Relaxed structures from a DFT study of a Si vacancy near the interface of SiO2 on Si(110)

They can include metastable forms and reference structures, such as a clean host or a free molecule. Learned potentials proposed many of the starting structures, and made any amorphous part.

A periodic cell (H6O73Si151, charge -4), relaxed in r2SCAN:
230
Lattice="10.8886 0 0 0 11.5491 0 -0.1241 0.8352 31.0585" pbc="T T T"
Si 1.523 4.08 0.562
Si 1.514 0.302 0.653
Si 7.945 2.148 0.665
Si 2.868 6.028 0.712
Si 7.98 6.073 0.663
Si 1.445 7.886 0.695
Si 2.74 9.852 0.749
Si 2.915 2.191 0.816
Si 8.081 9.92 0.841
Si 6.637 0.202 0.871
Si 6.691 4.125 0.879
Si 6.704 8.026 0.888
Si 0.025 0.28 2.522
Si 9.519 2.188 2.47
Si 0.05 4.107 2.469
Si 9.533 6.03 2.474
Si 0.009 7.949 2.568
Si 4.079 6.024 2.725
Si 4.017 9.871 2.73
Si 9.547 9.895 2.651
Si 5.372 0.235 2.81
Si 4.072 2.194 2.828
Si 5.42 4.108 2.813
Si 5.406 7.98 2.809
Si 1.314 0.273 4.545
Si 8.206 2.182 4.503
Si 1.31 4.119 4.517
Si 8.22 6.034 4.495
Si 6.849 0.252 4.629
Si 6.861 4.113 4.628
Si 2.677 6.04 4.6
Si 1.308 7.957 4.556
Si 6.854 7.961 4.64
Si 2.658 9.885 4.616
Si 8.215 9.879 4.615
Si 2.66 2.194 4.664
Si 0 0.262 6.501
Si 5.467 0.264 6.546
Si 4.096 2.195 6.536
Si 9.528 2.185 6.466
Si -0.008 4.115 6.475
Si 5.463 4.123 6.523
Si 9.527 6.047 6.472
Si 4.093 6.051 6.506
Si -0.006 7.973 6.512
Si 4.084 9.894 6.513
Si 5.473 7.974 6.558
Si 9.519 9.898 6.589
Si 1.375 0.269 8.422
Si 8.161 2.189 8.396
Si 1.384 4.124 8.401
Si 6.814 4.124 8.442
Si 2.743 6.056 8.437
Si 8.161 6.059 8.407
Si 1.375 7.975 8.431
Si 6.816 0.25 8.485
Si 2.748 2.189 8.459
Si 6.817 7.998 8.502
Si 2.751 9.896 8.459
Si 8.219 9.902 8.566
Si 9.53 2.179 10.321
Si -0.02 4.126 10.305
Si 5.435 4.121 10.349
Si 9.529 6.07 10.329
Si -0.001 8.004 10.34
Si -0.008 11.786 10.332
Si 4.123 2.164 10.381
Si 4.123 6.078 10.357
Si 4.116 9.895 10.398
Si 5.523 8 10.479
Si 5.527 11.788 10.463
Si 9.494 9.89 10.583
Si 2.687 2.188 12.243
Si 8.132 2.167 12.23
Si 1.347 4.135 12.226
Si 6.811 4.123 12.245
Si 2.701 6.066 12.232
Si 8.127 6.076 12.235
Si 1.315 7.973 12.291
Si 2.684 9.903 12.281
Si 1.312 11.828 12.278
Si 6.975 8.143 12.383
Si 6.98 11.651 12.364
Si 8.721 9.878 13.014
Si 10.617 8.206 14.039
Si 10.641 11.597 14.036
Si 9.568 2.147 14.082
Si 4.071 2.171 14.131
Si -0.057 4.127 14.127
Si 5.395 4.112 14.139
Si 4.083 6.08 14.133
Si 9.535 6.106 14.106
Si 5.436 11.819 14.15
Si 5.436 7.99 14.195
Si 4.044 9.901 14.22
Si 8.124 9.887 15.734
Si 1.447 4.111 15.931
Si 8.051 6.072 15.948
Si 2.698 2.13 16.026
Si 8.181 2.172 15.979
Si 6.788 4.093 16.025
Si 2.646 6.109 15.983
Si 1.167 8.008 15.993
Si 1.201 11.82 15.962
Si 2.593 9.898 16.123
Si 6.783 11.792 16.075
Si 6.711 8.04 16.183
Si 0.136 4.18 17.81
Si 9.475 5.939 17.765
Si 9.303 9.969 17.759
Si 9.6 2.313 17.866
Si 5.421 4.106 17.946
Si 3.984 5.986 17.908
Si 10.616 7.998 17.904
Si 10.775 11.788 17.933
Si 4.068 2.179 17.958
Si 5.395 11.786 17.976
Si 5.245 7.934 18.099
Si 3.916 9.961 18.11
O 8.574 2.745 19.115
O 8.581 5.509 19.116
H 3.191 2.222 19.174
O 8.435 10.116 19.204
O 0.94 4.31 19.286
O 3.08 5.891 19.302
O 0.762 11.573 19.344
O 6.335 4.128 19.353
O 6.285 11.7 19.389
O 3.052 10.25 19.531
Si 7.923 4.128 19.644
O 6.046 7.643 19.564
Si 1.848 5.327 20.154
Si 0.208 7.923 20.18
Si 7.382 10.828 20.173
Si 1.672 10.636 20.288
O 0.985 6.578 20.715
O 0.954 9.262 20.763
H 9.777 7.908 20.857
Si 6.101 8.164 21.068
O 6.694 9.666 21.091
O 8.231 4.108 21.227
O 8.074 11.846 21.251
O 2.419 4.536 21.459
O 1.853 11.442 21.7
O 4.628 8.219 21.777
O 6.95 7.182 22.083
O 3.026 2.095 22.333
O 4.896 3.957 22.322
Si 3.293 3.686 22.477
Si 7.668 0.803 22.721
O 6.572 1.986 22.731
Si 8.685 4.577 22.67
O 9.164 6.13 22.784
Si 2.027 0.957 22.889
O 9.92 3.694 23.212
Si 8.083 7.248 23.249
Si 6.046 3.388 23.322
O 0.659 1.654 23.425
Si 4.457 8.321 23.373
O 8.416 8.843 23.42
O 8.985 1.25 23.532
O 6.989 11.145 23.534
O 7.328 4.352 23.561
O 3.226 9.278 23.752
Si 10.158 2.271 23.94
H 0.406 9.597 23.928
O 2.904 4.029 24.031
O 4.113 6.851 23.988
O 5.822 8.897 24.048
Si 7.229 9.697 24.161
O 2.646 11.753 24.197
Si 2.399 10.245 24.748
O 5.317 3.231 24.776
O 7.812 6.834 24.82
O 0.823 9.865 24.75
Si 3.878 3.766 25.305
Si 3.589 6.669 25.514
O 10.074 2.515 25.551
O 1.985 6.902 25.609
O 7.627 9.926 25.715
O 10.262 7.122 25.919
O 9.028 4.86 26.119
O 4.003 5.201 26.061
Si 8.781 6.46 26.069
O 3.262 2.652 26.284
O 2.9 10.054 26.281
H 6.67 12.232 26.269
O 4.325 7.817 26.368
Si 9.446 3.424 26.739
Si 0.792 7.034 26.693
Si 6.799 10.861 26.763
O 5.35 10.21 26.952
Si 4.076 9.256 27.067
O 8.129 2.775 27.434
O 8.1 7.028 27.417
O 1.381 1.299 27.581
O 1.034 8.307 27.644
Si 2.66 2.271 27.726
O 0.868 5.771 27.681
O 10.492 3.581 27.966
O 7.518 10.852 28.205
O 9.889 12.01 28.368
O 2.19 3.638 28.458
O 9.718 9.409 28.504
O 3.754 1.482 28.622
Si 0.802 4.461 28.604
O 3.865 8.892 28.63
O 7.376 4.94 28.692
Si 7.451 3.343 28.801
Si 7.401 6.54 28.791
Si 0.397 9.163 28.846
Si 0.568 12.108 28.768
O 5.926 2.831 28.871
O 5.887 7.122 28.857
O 1.147 10.599 28.898
Si 8.955 10.785 28.901
Si 4.803 2.048 29.724
Si 4.756 7.983 29.654
O 8.309 2.909 30.109
O 8.283 6.974 30.084
O 0.715 1.315 30.186
O 0.573 4.832 30.154
O 0.532 8.482 30.295
O 3.751 6.989 30.437
O 8.842 10.863 30.496
O 5.531 0.885 30.571
H 3.539 10.694 30.647
O 3.986 3.027 30.709
O 5.534 8.977 30.653
H 5.62 5.01 30.791

A periodic cell (H6O73Si151, charge -3, net moment 1 μB), relaxed in r2SCAN:
230
Lattice="10.8886 0 0 0 11.5491 0 -0.1241 0.8352 31.0585" pbc="T T T"
Si 1.506 4.107 0.559
Si 1.479 0.326 0.652
Si 7.911 2.168 0.667
Si 2.852 6.059 0.706
Si 7.94 6.096 0.66
Si 1.418 7.908 0.697
Si 2.886 2.208 0.809
Si 2.704 9.88 0.759
Si 8.051 9.938 0.83
Si 6.605 0.22 0.867
Si 6.653 4.145 0.878
Si 6.663 8.049 0.88
Si -0.004 0.309 2.53
Si 9.479 2.208 2.468
Si 0.006 4.127 2.457
Si 9.488 6.051 2.481
Si 10.858 7.969 2.573
Si 9.518 9.922 2.644
Si 4.047 6.052 2.727
Si 5.323 0.26 2.798
Si 4.026 2.218 2.833
Si 5.381 4.131 2.817
Si 5.361 8.008 2.804
Si 3.964 9.897 2.751
Si 8.164 2.203 4.491
Si 1.252 4.137 4.51
Si 8.159 6.053 4.503
Si 1.25 0.298 4.574
Si 6.789 0.282 4.617
Si 6.806 4.127 4.643
Si 2.622 6.056 4.587
Si 1.263 7.978 4.57
Si 6.798 7.986 4.64
Si 2.6 9.915 4.64
Si 8.161 9.913 4.592
Si 2.606 2.215 4.668
Si 5.39 0.286 6.526
Si 9.467 2.196 6.465
Si 5.392 4.128 6.535
Si 10.815 4.134 6.471
Si 4.024 6.055 6.493
Si 9.457 6.063 6.482
Si 5.385 7.988 6.536
Si 10.822 7.983 6.517
Si 4.007 9.917 6.547
Si 9.472 9.917 6.536
Si 10.84 0.285 6.562
Si 4.01 2.206 6.564
Si 8.097 2.206 8.394
Si 1.312 4.125 8.397
Si 2.672 6.056 8.421
Si 8.077 6.062 8.417
Si 1.321 7.989 8.432
Si 8.1 9.909 8.447
Si 6.724 0.282 8.461
Si 2.655 2.184 8.495
Si 6.726 4.12 8.463
Si 6.716 8.001 8.478
Si 2.658 9.934 8.498
Si 1.254 0.284 8.558
Si 9.496 2.168 10.284
Si 10.838 4.118 10.321
Si 4.049 6.061 10.339
Si 9.5 6.064 10.305
Si 9.502 9.942 10.333
Si 5.353 0.283 10.39
Si 5.346 4.093 10.382
Si -0.038 8 10.361
Si 5.343 8.029 10.411
Si 3.933 2.171 10.479
Si 3.925 9.953 10.5
Si -0.002 0.287 10.606
Si 8.162 2.202 12.212
Si 1.364 4.117 12.224
Si 6.791 4.12 12.24
Si 2.688 6.059 12.24
Si 8.134 6.058 12.22
Si 6.806 11.809 12.246
Si 1.359 8.002 12.284
Si 6.784 7.998 12.281
Si 8.178 9.886 12.265
Si 2.469 2.03 12.376
Si 2.48 10.073 12.439
Si 0.675 11.84 13.181
Si 9.765 2.017 13.931
Si 9.721 10.071 14.039
Si 4.066 2.192 14.11
Si -0.038 4.101 14.099
Si 5.428 4.101 14.148
Si 4.113 6.069 14.128
Si 9.526 6.06 14.123
Si -0.044 8.001 14.17
Si 5.428 8.003 14.208
Si 4.041 9.903 14.219
Si 5.425 11.828 14.152
Si 1.331 11.837 15.796
Si 8.375 2.134 15.87
Si 1.504 4.081 15.901
Si 8.208 9.921 15.912
Si 6.889 4.029 15.988
Si 8.094 6.038 15.972
Si 2.738 6.055 16.014
Si 6.871 11.842 16.014
Si 2.796 2.12 16.062
Si 1.343 7.978 16.107
Si 6.784 8.014 16.149
Si 2.694 9.931 16.174
Si 9.719 2.3 17.823
Si 0.225 4.187 17.79
Si 9.547 5.925 17.771
Si 0.068 11.81 17.839
Si 5.55 4.064 17.939
Si 4.114 5.95 17.909
Si 10.705 7.967 17.937
Si 9.479 9.991 17.857
Si 4.179 2.166 17.977
Si 5.527 11.787 17.954
Si 5.343 7.934 18.097
Si 4.044 9.969 18.132
O 8.673 2.716 19.062
O 8.688 5.481 19.134
H 3.345 2.183 19.221
O 0.969 11.599 19.24
O 6.451 4.101 19.349
O 1.041 4.347 19.25
O 3.228 5.861 19.313
O 8.615 10.137 19.285
O 6.452 11.701 19.337
Si 8.038 4.087 19.644
O 6.146 7.637 19.554
O 3.226 10.276 19.573
Si 1.963 5.33 20.144
Si 0.327 7.93 20.199
Si 7.497 10.838 20.197
Si 1.806 10.671 20.257
O 1.136 6.601 20.711
O 1.071 9.295 20.699
H 9.92 7.916 20.916
Si 6.171 8.166 21.061
O 6.765 9.669 21.068
O 8.351 4.045 21.225
O 8.137 11.864 21.289
O 2.481 4.516 21.448
O 1.896 11.476 21.675
O 4.693 8.216 21.756
O 7.012 7.181 22.071
O 4.948 3.954 22.327
O 3.079 2.095 22.353
Si 3.347 3.684 22.485
Si 8.749 4.562 22.674
Si 7.712 0.803 22.761
O 6.604 1.974 22.768
O 9.211 6.122 22.777
Si 2.065 0.963 22.891
Si 6.088 3.389 23.339
O 9.977 3.7 23.256
Si 8.131 7.237 23.25
O 0.697 1.653 23.438
Si 4.496 8.315 23.353
O 8.462 8.832 23.435
O 7.376 4.35 23.54
O 7.037 11.129 23.547
O 9.02 1.259 23.579
O 3.266 9.279 23.718
H 0.43 9.579 23.873
Si 10.204 2.271 23.975
O 2.945 4.044 24.03
O 4.132 6.853 23.975
O 5.861 8.883 24.035
Si 7.266 9.679 24.173
O 2.676 11.742 24.188
O 0.844 9.846 24.697
Si 2.42 10.229 24.715
O 5.355 3.258 24.795
O 7.836 6.818 24.814
Si 3.908 3.784 25.313
Si 3.611 6.684 25.505
O 10.113 2.515 25.587
O 2.009 6.932 25.613
O 7.637 9.905 25.734
O 10.274 7.126 25.919
O 9.042 4.86 26.133
O 4.02 5.22 26.067
Si 8.796 6.459 26.073
H 6.705 12.233 26.243
O 3.273 2.672 26.286
O 4.363 7.83 26.35
O 2.895 10.035 26.256
Si 0.806 7.045 26.69
Si 9.456 3.426 26.758
Si 6.804 10.866 26.755
O 5.342 10.244 26.934
Si 4.084 9.266 27.044
O 8.129 2.785 27.444
O 8.104 7.031 27.417
O 1.374 1.313 27.575
Si 2.656 2.284 27.72
O 0.886 5.771 27.664
O 1.025 8.312 27.657
O 10.486 3.594 27.999
O 7.502 10.864 28.21
O 9.876 12.025 28.367
O 2.189 3.644 28.469
O 9.704 9.425 28.508
O 3.743 1.49 28.62
Si 0.806 4.477 28.604
O 3.859 8.904 28.607
O 7.372 4.953 28.709
Si 7.441 3.355 28.803
Si 7.394 6.553 28.789
Si 0.383 9.179 28.845
Si 0.557 12.124 28.76
O 5.912 2.853 28.874
O 5.879 7.134 28.858
O 1.135 10.615 28.899
Si 8.941 10.802 28.899
Si 4.741 8 29.637
Si 4.787 2.063 29.718
O 8.287 2.919 30.121
O 8.263 6.997 30.092
O 0.697 1.334 30.18
O 0.573 4.873 30.15
O 0.506 8.507 30.303
O 3.728 7.018 30.431
O 8.823 10.881 30.497
O 5.515 0.897 30.563
O 5.509 9.001 30.639
O 3.969 3.031 30.717
H 3.517 10.713 30.669
H 5.577 5.033 30.795

A periodic cell (H6O73Si151, charge -2), relaxed in r2SCAN:
230
Lattice="10.8886 0 0 0 11.5491 0 -0.1241 0.8352 31.0585" pbc="T T T"
Si 1.514 4.104 0.543
Si 1.498 0.325 0.63
Si 7.925 2.166 0.644
Si 7.959 6.092 0.646
Si 2.86 6.053 0.702
Si 1.433 7.907 0.685
Si 2.723 9.877 0.729
Si 2.903 2.211 0.784
Si 8.064 9.937 0.822
Si 6.62 0.219 0.851
Si 6.67 4.142 0.862
Si 6.683 8.044 0.874
Si 9.497 2.21 2.449
Si 0.025 4.127 2.447
Si 0.01 0.308 2.507
Si 9.512 6.051 2.463
Si -0.01 7.969 2.563
Si 9.535 9.919 2.636
Si 4.063 6.05 2.72
Si 3.988 9.894 2.72
Si 5.343 0.26 2.783
Si 4.046 2.22 2.806
Si 5.4 4.131 2.8
Si 5.38 8.004 2.794
Si 1.285 0.294 4.527
Si 8.182 2.208 4.471
Si 1.274 4.141 4.497
Si 8.184 6.055 4.48
Si 6.813 0.282 4.599
Si 2.63 2.22 4.638
Si 6.83 4.133 4.621
Si 2.647 6.056 4.582
Si 1.289 7.976 4.552
Si 6.822 7.982 4.624
Si 2.63 9.909 4.609
Si 8.181 9.91 4.581
Si 9.487 2.209 6.444
Si 5.419 0.289 6.504
Si 10.851 0.29 6.48
Si 4.05 2.218 6.516
Si 5.425 4.14 6.515
Si 10.838 4.142 6.456
Si 4.049 6.057 6.489
Si 9.48 6.07 6.462
Si 5.42 7.985 6.522
Si 10.857 7.978 6.503
Si 4.048 9.911 6.504
Si 9.502 9.909 6.522
Si 1.343 0.286 8.401
Si 6.76 0.289 8.433
Si 2.7 2.218 8.435
Si 8.12 2.22 8.376
Si 1.327 4.136 8.388
Si 6.767 4.143 8.438
Si 2.716 6.044 8.432
Si 8.112 6.08 8.402
Si 1.349 7.974 8.427
Si 2.699 9.91 8.443
Si 8.127 9.916 8.438
Si 6.739 8.009 8.472
Si -0.024 0.308 10.319
Si 9.477 2.201 10.297
Si -0.035 4.129 10.317
Si 9.501 6.064 10.312
Si -0.026 7.996 10.348
Si 5.397 0.286 10.357
Si 4.059 2.218 10.357
Si 5.478 4.104 10.406
Si 4.083 6.044 10.371
Si 5.372 8.014 10.413
Si 9.502 9.923 10.352
Si 3.972 9.958 10.432
Si 2.66 2.235 12.245
Si 6.806 11.814 12.234
Si 6.923 3.999 12.301
Si 1.328 4.174 12.254
Si 8.154 6.016 12.251
Si 2.685 6.098 12.259
Si 1.321 8.045 12.299
Si 6.789 7.965 12.299
Si 8.142 9.882 12.282
Si 1.083 0.487 12.397
Si 8.369 2.034 12.373
Si 2.541 10.061 12.365
Si 10.163 1.235 14.128
Si 4.062 2.185 14.144
Si 10.825 3.869 14.129
Si 5.46 4.08 14.15
Si 9.577 5.994 14.124
Si 4.115 6.06 14.137
Si 5.39 8.018 14.212
Si 10.799 8.077 14.189
Si 3.996 9.953 14.239
Si 9.52 10.159 14.174
Si 5.431 11.833 14.156
Si 8.465 1.987 15.864
Si 1.471 4.134 15.903
Si 1.112 0.465 15.969
Si 6.965 3.943 15.952
Si 8.102 5.999 15.951
Si 2.704 6.1 16.004
Si 8.081 9.868 16.024
Si 2.744 2.176 16.085
Si 1.303 8.031 16.104
Si 2.545 10.046 16.127
Si 6.814 11.829 16.069
Si 6.721 7.95 16.171
Si 0.191 4.176 17.806
Si 9.53 5.937 17.781
Si 9.658 2.304 17.895
Si 5.566 4.064 17.882
Si 4.088 5.934 17.88
Si 9.423 9.982 17.929
Si 4.156 2.196 17.98
Si 10.694 7.98 17.96
Si -0.024 11.841 18.035
Si 5.45 11.79 17.984
Si 5.256 7.939 18.099
Si 3.93 10.002 18.099
O 8.58 2.783 19.069
O 8.648 5.54 19.141
H 3.31 2.275 19.212
O 6.391 4.184 19.329
O 1.007 4.322 19.264
O 3.244 5.747 19.293
O 8.542 10.077 19.345
O 6.395 11.671 19.344
O 0.863 11.598 19.42
O 6.052 7.704 19.562
O 3.131 10.258 19.554
Si 7.972 4.161 19.657
Si 1.967 5.279 20.145
Si 0.332 7.896 20.226
Si 7.434 10.827 20.233
Si 1.765 10.639 20.348
O 1.177 6.579 20.694
O 1.043 9.256 20.782
H 9.913 7.833 20.914
Si 6.104 8.183 21.088
O 6.687 9.69 21.124
O 8.272 4.105 21.234
O 8.091 11.873 21.291
O 2.47 4.469 21.453
O 4.631 8.218 21.786
O 1.942 11.42 21.762
O 6.973 7.192 22.069
O 4.946 3.962 22.347
O 3.106 2.072 22.387
Si 3.349 3.668 22.504
Si 8.722 4.581 22.683
Si 7.701 0.814 22.774
O 6.603 1.991 22.789
O 9.184 6.14 22.783
Si 2.082 0.957 22.942
O 9.961 3.702 23.217
Si 8.096 7.252 23.249
O 0.705 1.669 23.43
Si 6.083 3.401 23.365
Si 4.461 8.326 23.387
O 8.429 8.845 23.431
O 9.03 1.256 23.562
O 7.37 4.36 23.577
O 7.026 11.149 23.574
O 3.232 9.284 23.769
H 0.406 9.585 23.93
Si 10.204 2.283 23.953
O 2.936 4.042 24.042
O 4.123 6.856 24.002
O 5.834 8.901 24.045
Si 7.243 9.691 24.185
O 2.663 11.757 24.264
O 0.816 9.871 24.749
O 5.347 3.266 24.817
O 7.814 6.835 24.817
Si 2.394 10.239 24.77
Si 3.896 3.788 25.328
Si 3.598 6.684 25.528
O 10.115 2.536 25.564
O 1.996 6.935 25.619
O 7.616 9.903 25.747
O 10.265 7.138 25.917
O 9.038 4.872 26.124
O 4 5.219 26.09
Si 8.787 6.471 26.064
O 3.263 2.67 26.295
O 2.871 10.036 26.308
H 6.688 12.233 26.267
O 4.347 7.83 26.378
Si 9.455 3.436 26.739
Si 0.793 7.046 26.691
Si 6.788 10.864 26.772
O 5.327 10.243 26.962
Si 4.071 9.265 27.073
O 8.129 2.787 27.421
O 8.102 7.037 27.415
O 1.369 1.306 27.578
Si 2.647 2.279 27.725
O 0.875 5.768 27.663
O 1.019 8.304 27.669
O 10.477 3.591 27.989
O 7.491 10.859 28.227
O 9.868 12.021 28.36
O 2.177 3.635 28.482
O 9.695 9.418 28.511
O 3.736 1.484 28.626
Si 0.796 4.473 28.598
O 3.852 8.898 28.636
O 7.375 4.95 28.708
Si 7.447 3.352 28.782
Si 7.402 6.55 28.783
Si 0.374 9.173 28.849
Si 0.547 12.119 28.758
O 5.921 2.842 28.858
O 5.889 7.133 28.868
O 1.123 10.611 28.915
Si 8.937 10.797 28.896
Si 4.75 7.993 29.646
Si 4.796 2.059 29.704
O 8.295 2.913 30.102
O 0.564 4.871 30.149
O 8.28 6.99 30.085
O 0.682 1.33 30.181
O 0.498 8.502 30.311
O 3.751 7 30.444
O 8.842 10.883 30.5
O 5.521 0.896 30.558
O 5.515 8.997 30.65
H 3.534 10.713 30.64
O 3.992 3.04 30.706
H 5.591 5.034 30.784

A periodic cell (H6O73Si151, charge -2), relaxed in r2SCAN:
230
Lattice="10.8886 0 0 0 11.5491 0 -0.1241 0.8352 31.0585" pbc="T T T"
Si 1.504 4.106 0.556
Si 1.476 0.325 0.656
Si 7.903 2.169 0.66
Si 2.848 6.06 0.698
Si 7.929 6.095 0.658
Si 1.409 7.905 0.7
Si 2.884 2.206 0.803
Si 2.696 9.877 0.757
Si 8.044 9.937 0.826
Si 6.6 0.219 0.865
Si 6.641 4.143 0.874
Si 6.653 8.05 0.876
Si 10.873 0.309 2.541
Si 9.471 2.21 2.465
Si -0.001 4.128 2.455
Si 9.479 6.051 2.479
Si 10.848 7.968 2.576
Si 9.508 9.921 2.644
Si 4.037 6.054 2.724
Si 5.314 0.261 2.796
Si 4.014 2.219 2.833
Si 5.369 4.131 2.814
Si 5.351 8.008 2.801
Si 3.954 9.897 2.751
Si 8.149 2.206 4.483
Si 1.24 4.141 4.51
Si 8.145 6.055 4.499
Si 1.243 0.295 4.586
Si 6.777 0.283 4.615
Si 6.793 4.129 4.639
Si 2.612 6.057 4.583
Si 1.25 7.976 4.569
Si 6.786 7.989 4.638
Si 2.591 9.912 4.642
Si 8.148 9.914 4.585
Si 2.594 2.217 4.67
Si 5.378 0.289 6.522
Si 9.451 2.203 6.455
Si 5.379 4.132 6.531
Si 10.8 4.14 6.468
Si 4.013 6.058 6.488
Si 9.435 6.066 6.484
Si 5.374 7.991 6.535
Si 10.807 7.982 6.516
Si 3.997 9.92 6.547
Si 9.459 9.917 6.53
Si 10.819 0.29 6.567
Si 4 2.209 6.562
Si 8.079 2.213 8.379
Si 1.303 4.13 8.389
Si 2.665 6.058 8.416
Si 8.055 6.07 8.424
Si 1.312 7.989 8.429
Si 8.082 9.914 8.437
Si 6.709 0.287 8.457
Si 2.645 2.19 8.492
Si 6.705 4.122 8.463
Si 6.692 8.014 8.483
Si 2.644 9.937 8.496
Si 1.248 0.289 8.566
Si 9.479 2.179 10.265
Si 10.834 4.122 10.312
Si 4.043 6.066 10.333
Si 9.493 6.066 10.299
Si 9.486 9.935 10.318
Si 5.343 0.288 10.392
Si 5.332 4.093 10.388
Si 5.319 8.043 10.421
Si 10.846 8.001 10.354
Si 3.913 2.166 10.481
Si 3.893 9.978 10.507
Si -0.043 0.288 10.603
Si 8.152 2.206 12.192
Si 1.363 4.137 12.215
Si 6.788 4.127 12.236
Si 2.701 6.064 12.24
Si 8.131 6.061 12.211
Si 8.167 9.884 12.248
Si 6.801 11.811 12.243
Si 1.351 7.991 12.282
Si 6.777 7.997 12.276
Si 2.467 2.059 12.41
Si 2.459 10.061 12.483
Si 0.686 11.848 13.21
Si 9.785 2.045 13.883
Si 9.728 10.039 14.005
Si 4.084 2.203 14.12
Si -0.024 4.122 14.093
Si 4.122 6.072 14.131
Si 9.518 6.06 14.117
Si 5.444 4.108 14.15
Si -0.032 7.981 14.172
Si 5.438 8.002 14.209
Si 4.052 9.903 14.235
Si 5.432 11.832 14.152
Si 8.413 2.116 15.85
Si 1.375 11.84 15.781
Si 1.515 4.087 15.897
Si 8.233 9.934 15.901
Si 6.922 4.017 15.973
Si 8.106 6.036 15.971
Si 2.748 6.059 16.014
Si 6.889 11.846 16.003
Si 2.817 2.133 16.068
Si 1.348 7.978 16.113
Si 6.806 8.02 16.139
Si 2.71 9.923 16.184
Si 9.744 2.304 17.815
Si 0.242 4.196 17.788
Si 9.556 5.925 17.771
Si 0.083 11.81 17.819
Si 5.581 4.053 17.929
Si 4.142 5.946 17.897
Si 10.711 7.964 17.939
Si 9.495 9.992 17.857
Si 5.551 11.79 17.948
Si 4.199 2.165 17.98
Si 5.365 7.937 18.098
Si 4.07 9.973 18.132
O 8.684 2.713 19.039
O 8.699 5.476 19.129
H 3.374 2.185 19.228
O 1.066 4.359 19.237
O 1.028 11.606 19.181
O 6.468 4.094 19.343
O 3.269 5.842 19.302
O 8.623 10.147 19.273
O 6.468 11.704 19.329
Si 8.055 4.08 19.645
O 6.149 7.634 19.555
O 3.273 10.297 19.572
Si 1.994 5.333 20.138
Si 0.355 7.94 20.197
Si 1.84 10.69 20.237
Si 7.507 10.84 20.199
O 1.105 9.31 20.646
O 1.177 6.615 20.69
H 9.955 7.924 20.924
Si 6.169 8.166 21.066
O 6.772 9.667 21.056
O 8.375 4.032 21.22
O 8.14 11.869 21.287
O 2.494 4.52 21.444
O 1.911 11.504 21.64
O 4.688 8.222 21.753
O 7.004 7.177 22.073
O 4.953 3.959 22.329
O 3.085 2.099 22.353
Si 3.353 3.685 22.488
Si 8.756 4.558 22.674
Si 7.715 0.806 22.763
O 6.602 1.973 22.769
O 9.208 6.122 22.768
Si 2.067 0.965 22.882
Si 6.089 3.388 23.342
O 9.986 3.707 23.265
Si 8.126 7.231 23.251
O 0.703 1.66 23.429
Si 4.484 8.316 23.351
O 8.451 8.824 23.44
O 7.38 4.348 23.533
O 7.041 11.128 23.543
O 9.019 1.271 23.577
O 3.236 9.255 23.719
Si 10.212 2.271 23.974
O 2.944 4.048 24.03
O 4.13 6.85 23.974
O 5.847 8.892 24.03
Si 7.259 9.679 24.173
O 2.684 11.744 24.178
H 0.422 9.139 24.46
O 0.806 10.01 24.575
Si 2.403 10.237 24.699
O 5.354 3.265 24.799
O 7.845 6.808 24.818
Si 3.903 3.786 25.315
Si 3.614 6.688 25.506
O 10.121 2.512 25.589
O 2.008 6.956 25.622
O 7.626 9.901 25.736
O 10.288 7.143 25.919
O 9.071 4.866 26.142
O 4.005 5.222 26.072
Si 8.807 6.46 26.075
O 2.883 10.015 26.24
H 6.71 12.239 26.241
O 3.266 2.675 26.29
O 4.374 7.83 26.349
Si 0.812 7.031 26.71
Si 9.464 3.421 26.758
Si 6.796 10.871 26.752
O 5.328 10.261 26.929
Si 4.082 9.268 27.034
O 8.128 2.791 27.438
O 8.119 7.031 27.422
O 1.373 1.306 27.588
Si 2.656 2.277 27.723
O 0.889 5.748 27.662
O 1.017 8.298 27.68
O 10.486 3.576 28.009
O 7.491 10.865 28.211
O 9.869 12.024 28.369
O 2.189 3.63 28.488
O 9.693 9.424 28.508
O 3.745 1.482 28.62
Si 0.805 4.459 28.611
O 3.857 8.905 28.599
O 7.366 4.955 28.712
Si 7.44 3.357 28.798
Si 7.397 6.555 28.788
Si 0.548 12.12 28.768
O 5.914 2.85 28.878
O 5.884 7.141 28.86
Si 0.369 9.176 28.857
O 1.123 10.61 28.914
Si 8.931 10.802 28.896
Si 4.738 8.004 29.629
Si 4.788 2.057 29.716
O 8.285 2.922 30.12
O 8.262 6.994 30.098
O 0.676 1.324 30.196
O 0.566 4.87 30.154
O 0.482 8.507 30.318
O 3.725 7.022 30.427
O 8.817 10.881 30.498
O 5.512 0.89 30.564
O 5.497 9.005 30.641
O 3.972 3.023 30.722
H 3.514 10.712 30.671
H 5.564 5.032 30.793
